Relaxed structures: Pbcn CaNb2O6(100) on P-4m2 AlGaAs2(112) [zincblende (110)]

3 cells of CaNb2O6(100) on 2 of AlGaAs2(112), with [010] along [1-10]; the film is strained by +2.5% and −1.5% in the plane and −0.6% along its normal. The learned potential PET-MAD placed the film on the substrate, for up to three pairs of terminations. DFT then relaxed up to 6 Å on each side of the interface, with the rest of the substrate held and the rest of the film rigid, and the same atoms of each slab alone.

The interface (22 Al, 44 As, 18 Ca, 22 Ga, 36 Nb and 108 O atoms), relaxed in r2SCAN+rVV10:
250
Lattice="5.6511 0 0 0 16.0131 0 0 0 57.6" pbc="T T F"
As 4.044 1.961 6.673
As 4.072 5.956 6.682
As 4.044 9.968 6.673
As 4.072 13.963 6.682
Al 5.232 7.971 7.347
Al 5.232 15.978 7.347
Ga 5.232 3.949 7.359
Ga 5.232 11.956 7.359
Ga 2.84 1.949 8.832
Al 2.84 5.964 8.806
Ga 2.84 9.955 8.832
Al 2.84 13.971 8.806
As 1.424 3.96 8.931
As 1.417 7.957 8.917
As 1.424 11.967 8.931
As 1.417 15.963 8.917
As 4.22 1.963 10.899
Al 5.641 3.962 10.927
As 4.205 5.951 10.88
Ga 5.63 7.954 10.925
As 4.22 9.97 10.899
Al 5.641 11.969 10.927
As 4.205 13.958 10.88
Ga 5.63 15.961 10.925
Al 2.825 1.95 12.908
As 1.413 3.95 12.905
Ga 2.825 5.953 12.908
As 1.413 7.957 12.91
Al 2.825 9.957 12.908
As 1.413 11.956 12.905
Ga 2.825 13.96 12.908
As 1.413 15.964 12.91
As 4.238 1.955 14.907
Ga 0 3.959 14.909
As 4.238 5.963 14.911
Al 0 7.962 14.909
As 4.238 9.962 14.907
Ga 0 11.966 14.909
As 4.238 13.969 14.911
Al 0 15.969 14.909
Ga 2.825 1.965 16.911
As 1.413 3.969 16.913
Al 2.825 5.968 16.911
As 1.413 7.968 16.909
Ga 2.825 9.971 16.911
As 1.413 11.975 16.913
Al 2.825 13.975 16.911
As 1.413 15.974 16.909
As 4.238 1.974 18.915
Al 0 3.974 18.912
As 4.238 5.973 18.91
Ga 0 7.977 18.912
As 4.238 9.981 18.915
Al 0 11.98 18.912
As 4.238 13.98 18.91
Ga 0 15.984 18.912
Al 2.825 1.98 20.914
As 1.413 3.979 20.912
Ga 2.825 5.983 20.914
As 1.413 7.987 20.916
Al 2.825 9.986 20.914
As 1.413 11.986 20.912
Ga 2.825 13.989 20.914
As 1.413 15.993 20.916
As 4.244 1.997 22.909
Al 0.006 7.916 22.921
As 4.255 9.938 22.902
Ga 5.642 11.96 22.89
As 4.247 13.975 22.896
Al 5.646 15.997 22.909
Ga 0.061 3.975 23.043
As 4.215 5.934 22.959
Ga 2.862 2.085 24.937
As 1.475 7.886 24.923
Ga 2.866 9.909 24.923
As 1.472 11.928 24.884
Al 2.862 13.963 24.905
As 1.506 16.004 24.869
Al 2.888 5.832 25.053
As 1.313 3.962 25.251
Al 5.299 11.86 26.439
Ga 5.281 7.912 26.49
Ga 5.389 15.976 26.484
As 4.226 13.937 26.934
As 4.15 1.901 26.972
As 4.066 9.92 27.071
As 4.079 5.974 27.191
Al 5.428 3.934 27.562
Ca 2.534 7.97 29.033
Ca 2.413 2.673 29.092
O 0.347 3.597 29.218
Ca 2.41 13.39 29.154
O 0.685 8.851 29.888
O 0.616 14.305 29.983
O 1.763 6.176 30.108
O 1.714 11.527 30.074
O 1.688 0.998 30.216
O 4.368 1.584 30.171
O 4.359 6.924 30.201
O 4.299 12.306 30.163
O 3.536 4.11 30.277
O 3.582 9.462 30.265
O 3.532 14.883 30.292
Nb 5.072 3.072 30.998
Nb 5.129 8.437 31.113
Nb 3.061 5.77 31.24
Nb 3.022 11.046 31.173
Nb 5.051 13.777 31.151
Nb 3.004 0.407 31.269
O 4.922 4.829 32.223
O 3.311 2.217 32.332
O 4.881 10.183 32.277
O 4.851 15.554 32.311
O 0.414 2.259 32.422
O 3.227 7.469 32.382
O 3.199 12.821 32.351
O 0.404 7.503 32.542
O 2.038 4.825 32.609
O 2.014 10.173 32.594
O 0.375 12.865 32.556
O 2.004 15.53 32.632
Nb 0.166 0.421 33.731
Nb 2.239 3.113 33.691
Nb 0.152 5.77 33.704
Nb 2.225 8.44 33.701
Nb 0.148 11.101 33.705
Nb 2.233 13.744 33.703
O 1.557 1.575 34.704
O 0.792 4.239 34.699
O 1.557 6.913 34.704
O 0.792 9.576 34.699
O 1.557 12.251 34.704
O 0.792 14.914 34.699
O 4.531 0.958 34.847
O 3.481 3.641 34.836
O 4.531 6.295 34.847
O 3.481 8.978 34.836
O 4.531 11.633 34.847
O 3.481 14.316 34.836
Ca 2.739 0.124 36.162
Ca 5.281 2.798 36.157
Ca 2.739 5.462 36.162
Ca 5.281 8.136 36.157
Ca 2.739 10.8 36.162
Ca 5.281 13.473 36.157
O 3.488 1.96 37.475
O 4.538 4.616 37.482
O 3.488 7.298 37.475
O 4.538 9.954 37.482
O 3.488 12.636 37.475
O 4.538 15.292 37.482
O 0.807 1.351 37.62
O 1.578 4.026 37.622
O 0.807 6.689 37.62
O 1.578 9.364 37.622
O 0.807 12.026 37.62
O 1.578 14.702 37.622
Nb 2.237 2.51 38.618
Nb 0.143 5.179 38.614
Nb 2.237 7.847 38.618
Nb 0.143 10.516 38.614
Nb 2.237 13.185 38.618
Nb 0.143 15.854 38.614
O 1.998 0.757 39.76
O 0.406 3.421 39.763
O 1.998 6.095 39.76
O 0.406 8.759 39.763
O 1.998 11.432 39.76
O 0.406 14.097 39.763
O 4.824 0.76 40.003
O 3.229 3.421 40.001
O 4.824 6.098 40.003
O 3.229 8.759 40.001
O 4.824 11.435 40.003
O 3.229 14.097 40.001
Nb 5.064 2.508 41.145
Nb 5.064 7.846 41.145
Nb 5.064 13.184 41.145
Nb 2.968 5.178 41.151
Nb 2.968 10.515 41.151
Nb 2.968 15.853 41.151
O 3.635 1.347 42.146
O 4.401 4.023 42.141
O 3.635 6.685 42.146
O 4.401 9.361 42.141
O 3.635 12.023 42.146
O 4.401 14.698 42.141
O 0.663 1.966 42.292
O 1.71 4.619 42.282
O 0.663 7.303 42.292
O 1.71 9.956 42.282
O 0.663 12.641 42.292
O 1.71 15.294 42.282
Ca 5.563 0.126 43.602
Ca 2.454 2.799 43.607
Ca 5.563 5.463 43.602
Ca 2.454 8.137 43.607
Ca 5.563 10.801 43.602
Ca 2.454 13.475 43.607
O 1.703 0.96 44.921
O 0.659 3.64 44.929
O 1.703 6.298 44.921
O 0.659 8.978 44.929
O 1.703 11.635 44.921
O 0.659 14.316 44.929
O 4.383 1.577 45.062
O 3.619 4.239 45.067
O 4.383 6.915 45.062
O 3.619 9.576 45.067
O 4.383 12.252 45.062
O 3.619 14.914 45.067
Nb 2.959 0.422 46.06
Nb 5.039 3.095 46.056
Nb 2.959 5.76 46.06
Nb 5.039 8.432 46.056
Nb 2.959 11.097 46.06
Nb 5.039 13.77 46.056
O 3.187 2.171 47.186
O 4.795 4.844 47.223
O 3.187 7.508 47.186
O 4.795 10.182 47.223
O 3.187 12.846 47.186
O 4.795 15.52 47.223
O 1.975 4.842 47.435
O 1.975 10.18 47.435
O 1.975 15.518 47.435
O 0.34 2.183 47.475
O 0.34 7.521 47.475
O 0.34 12.859 47.475
Nb 0.103 0.427 48.633
Nb 2.175 3.077 48.563
Nb 0.103 5.765 48.633
Nb 2.175 8.414 48.563
Nb 0.103 11.102 48.633
Nb 2.175 13.752 48.563
O 1.578 1.546 49.551
O 0.88 4.324 49.636
O 1.578 6.884 49.551
O 0.88 9.662 49.636
O 1.578 12.222 49.551
O 0.88 14.999 49.636
O 3.447 3.554 49.711
O 3.447 8.892 49.711
O 3.447 14.229 49.711
O 4.523 0.904 49.814
O 4.523 6.242 49.814
O 4.523 11.58 49.814
Ca 2.712 0.05 50.611
Ca 2.712 5.388 50.611
Ca 2.712 10.726 50.611

The strained slab of Pbcn CaNb2O6(100) alone (18 Ca, 36 Nb and 108 O atoms), relaxed in r2SCAN+rVV10:
162
Lattice="5.6511 0 0 0 16.0131 0 0 0 34.56" pbc="T T F"
Ca 2.564 2.659 6.572
Ca 2.564 7.996 6.572
Ca 2.564 13.334 6.572
O 0.758 3.531 7.348
O 0.758 8.869 7.347
O 0.758 14.207 7.347
O 1.829 0.826 7.458
O 4.398 1.602 7.533
O 1.829 6.164 7.458
O 4.398 6.94 7.533
O 1.829 11.501 7.458
O 4.398 12.278 7.533
O 3.704 4.162 7.603
O 3.704 9.5 7.603
O 3.704 14.838 7.603
Nb 5.18 3.056 8.534
Nb 5.18 8.394 8.533
Nb 5.18 13.731 8.533
Nb 3.11 0.356 8.603
Nb 3.11 5.693 8.603
Nb 3.11 11.031 8.603
O 3.297 2.111 9.733
O 4.938 4.799 9.691
O 3.297 7.448 9.733
O 4.938 10.136 9.691
O 3.297 12.786 9.733
O 4.938 15.474 9.691
O 0.475 2.119 9.941
O 0.475 7.457 9.941
O 0.475 12.794 9.941
O 2.095 4.779 9.979
O 2.095 10.117 9.979
O 2.095 15.455 9.979
Nb 0.245 0.378 11.111
Nb 2.318 3.044 11.105
Nb 0.245 5.716 11.111
Nb 2.318 8.382 11.105
Nb 0.245 11.054 11.111
Nb 2.318 13.72 11.105
O 1.652 1.521 12.105
O 0.888 4.184 12.1
O 1.652 6.859 12.105
O 0.888 9.522 12.1
O 1.652 12.196 12.105
O 0.888 14.86 12.1
O 4.627 0.903 12.248
O 3.577 3.587 12.237
O 4.627 6.241 12.248
O 3.577 8.924 12.237
O 4.627 11.579 12.248
O 3.577 14.262 12.237
Ca 2.834 0.07 13.563
Ca 5.377 2.744 13.558
Ca 2.834 5.408 13.563
Ca 5.377 8.082 13.558
Ca 2.834 10.746 13.563
Ca 5.377 13.419 13.558
O 3.584 1.906 14.877
O 4.634 4.562 14.883
O 3.584 7.244 14.877
O 4.634 9.9 14.883
O 3.584 12.582 14.877
O 4.634 15.238 14.883
O 0.903 1.297 15.021
O 1.673 3.972 15.023
O 0.903 6.635 15.021
O 1.673 9.31 15.023
O 0.903 11.972 15.021
O 1.673 14.648 15.023
Nb 2.332 2.456 16.019
Nb 0.239 5.125 16.015
Nb 2.332 7.793 16.019
Nb 0.239 10.462 16.015
Nb 2.332 13.131 16.019
Nb 0.239 15.8 16.015
O 2.093 0.703 17.161
O 0.502 3.367 17.164
O 2.093 6.041 17.161
O 0.502 8.705 17.164
O 2.093 11.378 17.161
O 0.502 14.043 17.164
O 4.92 0.706 17.404
O 3.325 3.367 17.402
O 4.92 6.043 17.404
O 3.325 8.705 17.402
O 4.92 11.381 17.404
O 3.325 14.043 17.402
Nb 5.16 2.454 18.546
Nb 5.16 7.792 18.546
Nb 5.16 13.13 18.546
Nb 3.063 5.124 18.552
Nb 3.063 10.461 18.552
Nb 3.063 15.799 18.552
O 3.73 1.293 19.547
O 4.497 3.969 19.542
O 3.73 6.631 19.547
O 4.497 9.306 19.542
O 3.73 11.969 19.547
O 4.497 14.644 19.542
O 0.758 1.912 19.693
O 1.806 4.564 19.684
O 0.758 7.249 19.693
O 1.806 9.902 19.684
O 0.758 12.587 19.693
O 1.806 15.24 19.684
Ca 0.007 0.071 21.003
Ca 2.55 2.745 21.008
Ca 0.007 5.409 21.003
Ca 2.55 8.083 21.008
Ca 0.007 10.747 21.003
Ca 2.55 13.421 21.008
O 1.798 0.906 22.322
O 0.755 3.586 22.33
O 1.798 6.243 22.322
O 0.755 8.924 22.33
O 1.798 11.581 22.322
O 0.755 14.262 22.33
O 4.478 1.523 22.463
O 3.715 4.184 22.468
O 4.478 6.861 22.463
O 3.715 9.522 22.468
O 4.478 12.198 22.463
O 3.715 14.86 22.468
Nb 3.054 0.368 23.461
Nb 5.134 3.041 23.457
Nb 3.054 5.706 23.461
Nb 5.134 8.378 23.457
Nb 3.054 11.043 23.461
Nb 5.134 13.716 23.457
O 3.283 2.116 24.587
O 4.891 4.79 24.625
O 3.283 7.454 24.587
O 4.891 10.128 24.625
O 3.283 12.792 24.587
O 4.891 15.466 24.625
O 2.071 4.788 24.836
O 2.071 10.126 24.836
O 2.071 15.464 24.836
O 0.436 2.129 24.876
O 0.436 7.467 24.876
O 0.436 12.805 24.876
Nb 0.198 0.373 26.034
Nb 2.271 3.023 25.964
Nb 0.198 5.71 26.034
Nb 2.271 8.36 25.964
Nb 0.198 11.048 26.034
Nb 2.271 13.698 25.964
O 1.674 1.492 26.953
O 0.976 4.27 27.038
O 1.674 6.83 26.953
O 0.976 9.608 27.038
O 1.674 12.168 26.953
O 0.976 14.945 27.038
O 3.543 3.5 27.112
O 3.543 8.838 27.112
O 3.543 14.175 27.112
O 4.619 0.85 27.215
O 4.619 6.188 27.215
O 4.619 11.525 27.215
Ca 2.808 5.334 28.012
Ca 2.808 10.671 28.012
Ca 2.808 16.009 28.012
